Relaxed structures: I4/mmm Sr3Ti2O7(001) on Fm-3m Li2S(110)

3 cells of Sr3Ti2O7(001) on 2 of Li2S(110), with [010] along [1-10]; the film is strained by +2.7% and −3.1% in the plane and +0.4% along its normal. The learned potential PET-MAD placed the film on the substrate, for up to three pairs of terminations. DFT then relaxed up to 6 Å on each side of the interface, with the rest of the substrate held and the rest of the film rigid, and the same atoms of each slab alone.

The interface (36 Li, 42 O, 18 S, 18 Sr and 12 Ti atoms), relaxed in r2SCAN+rVV10:
126
Lattice="4.0021 0 0 0 11.3196 0 0 0 50.4" pbc="T T F"
S 0.004 0 7.077
Li 2.003 1.264 7.147
Li 2.004 4.395 7.141
S 0.004 5.66 7.077
Li 2.003 6.924 7.147
Li 2.004 10.054 7.141
Li 0.001 1.399 9.049
S 2.002 2.831 9.007
Li 0 4.262 9.05
Li 0.001 7.059 9.049
S 2.002 8.49 9.007
Li 0 9.922 9.05
Li 2.001 1.413 11.037
Li 2.003 4.248 11.037
Li 2.001 7.073 11.037
Li 2.003 9.908 11.037
S 0.001 0 11.055
S 0.001 5.66 11.055
Li 0 1.415 13.028
S 2.001 2.83 13.028
Li 0 4.245 13.028
Li 0 7.075 13.028
S 2.001 8.49 13.028
Li 0 9.905 13.028
S 0 0 15.03
Li 2.001 1.415 15.03
Li 2.001 4.245 15.03
S 0 5.66 15.03
Li 2.001 7.075 15.03
Li 2.001 9.905 15.03
Li 0 1.415 17.03
S 2.001 2.83 17.03
Li 0 4.245 17.03
Li 0 7.075 17.03
S 2.001 8.49 17.03
Li 0 9.905 17.03
S 4.002 0.047 19.013
S 4.002 5.611 19.001
Li 2 7.028 18.953
Li 2.001 9.962 18.974
Li 2.001 1.445 19.109
Li 2.001 4.204 19.092
Li 4.001 7.143 20.809
S 2 8.507 20.902
Li 4.001 9.895 20.922
Li 0 1.399 21.138
Li 4.001 4.208 21.084
S 2.001 2.831 21.293
Li 1.998 6.93 22.511
S 3.999 5.813 22.821
S 0 11.114 22.874
Li 2.001 9.619 23.24
Li 2 1.078 23.393
Li 1.996 4.596 23.413
O 2.012 8.798 25.248
O 2.007 4.748 25.336
O 2.009 1.319 25.355
Sr 3.973 3.058 25.511
Sr 3.982 6.87 25.494
Sr 3.986 10.642 25.605
Ti 1.948 4.945 27.243
O 2.048 6.844 27.179
Ti 1.952 8.735 27.238
O 0.033 1.212 27.325
Ti 1.952 1.214 27.282
O 0.033 4.963 27.282
O 0.036 8.724 27.288
O 2.044 10.629 27.287
O 2.063 3.076 27.43
O 2.013 8.712 29.221
O 2.011 1.155 29.271
Sr 3.985 3.086 29.266
O 2.008 5.017 29.251
Sr 3.981 6.84 29.25
Sr 3.982 10.626 29.264
Ti 2 1.189 31.226
O 4.001 1.189 31.196
O 1.999 3.076 31.198
Ti 2 4.963 31.226
O 4.001 4.962 31.196
O 1.999 6.849 31.198
Ti 2 8.736 31.226
O 4.001 8.736 31.196
O 1.999 10.622 31.198
Sr 4.001 3.076 33.005
Sr 4.001 6.849 33.005
Sr 4.001 10.622 33.005
O 2 1.19 33.188
O 2 4.963 33.188
O 2 8.736 33.188
O 4.001 3.076 35.488
O 4.001 6.849 35.488
O 4.001 10.622 35.488
Sr 2 1.189 35.672
Sr 2 4.962 35.672
Sr 2 8.736 35.672
O 4.001 1.189 37.478
O 2 3.076 37.481
Ti 4.001 3.076 37.45
O 4.001 4.962 37.478
O 2 6.849 37.481
Ti 4.001 6.849 37.45
O 4.001 8.736 37.478
O 2 10.622 37.481
Ti 4.001 10.622 37.45
Sr 2.005 1.189 39.409
O 3.998 3.077 39.422
Sr 2.005 4.962 39.409
O 3.998 6.85 39.422
Sr 2.005 8.735 39.409
O 3.998 10.623 39.422
O 3.982 1.188 41.381
Ti 0.018 3.077 41.431
O 1.988 3.077 41.399
O 3.982 4.962 41.381
O 1.988 6.85 41.399
Ti 0.018 6.851 41.431
O 3.982 8.735 41.381
Ti 0.018 10.624 41.431
O 1.988 10.623 41.399
Sr 2.013 1.192 43.145
Sr 2.013 4.965 43.145
Sr 2.013 8.738 43.145
O 3.993 3.075 43.342
O 3.993 6.848 43.342
O 3.993 10.621 43.342

The strained slab of I4/mmm Sr3Ti2O7(001) alone (42 O, 18 Sr and 12 Ti atoms), relaxed in r2SCAN+rVV10:
72
Lattice="4.0021 0 0 0 11.3196 0 0 0 32" pbc="T T F"
O 2.034 1.191 6.99
O 2.034 4.963 6.99
O 2.034 8.737 6.99
Sr 3.956 3.078 7.183
Sr 3.955 6.851 7.183
Sr 3.956 10.623 7.184
O 0.041 1.191 8.939
Ti 1.948 1.191 8.907
O 0.042 4.964 8.94
Ti 1.947 4.964 8.908
O 0.042 8.737 8.94
Ti 1.947 8.737 8.908
O 2.068 3.078 8.957
O 2.069 6.851 8.956
O 2.069 10.624 8.956
O 2.016 1.191 10.913
Sr 3.982 3.077 10.929
O 2.017 4.964 10.912
Sr 3.98 6.85 10.929
O 2.017 8.737 10.912
Sr 3.981 10.624 10.929
O 0.002 1.191 12.86
Ti 2.003 1.191 12.89
O 2.003 3.078 12.861
O 0.002 4.964 12.86
Ti 2.003 4.964 12.89
O 2.003 6.851 12.861
O 0.002 8.737 12.86
Ti 2.003 8.737 12.89
O 2.003 10.624 12.861
Sr 0.002 3.078 14.669
Sr 0.002 6.851 14.669
Sr 0.002 10.624 14.669
O 2.003 1.191 14.852
O 2.003 4.964 14.852
O 2.003 8.738 14.852
O 0.002 3.077 17.152
O 0.002 6.851 17.152
O 0.002 10.624 17.152
Sr 2.003 1.191 17.335
Sr 2.003 4.964 17.335
Sr 2.003 8.737 17.335
O 0.002 1.191 19.142
Ti 0.002 3.077 19.114
O 2.003 3.077 19.145
O 0.002 4.964 19.142
Ti 0.002 6.851 19.114
O 2.003 6.85 19.145
O 0.002 8.737 19.142
Ti 0.002 10.624 19.114
O 2.003 10.623 19.145
Sr 2.009 1.19 21.073
O 4.001 3.078 21.086
Sr 2.009 4.963 21.073
O 4.001 6.852 21.086
Sr 2.009 8.737 21.073
O 4.001 10.625 21.086
O 3.986 1.19 23.044
O 3.986 4.963 23.044
O 3.986 8.736 23.044
Ti 0.021 3.079 23.095
O 1.991 3.078 23.063
Ti 0.021 6.852 23.095
O 1.991 6.851 23.063
Ti 0.021 10.625 23.095
O 1.991 10.625 23.063
Sr 2.017 1.193 24.808
Sr 2.017 4.967 24.808
Sr 2.017 8.74 24.808
O 3.996 3.076 25.006
O 3.996 6.849 25.006
O 3.996 10.623 25.006
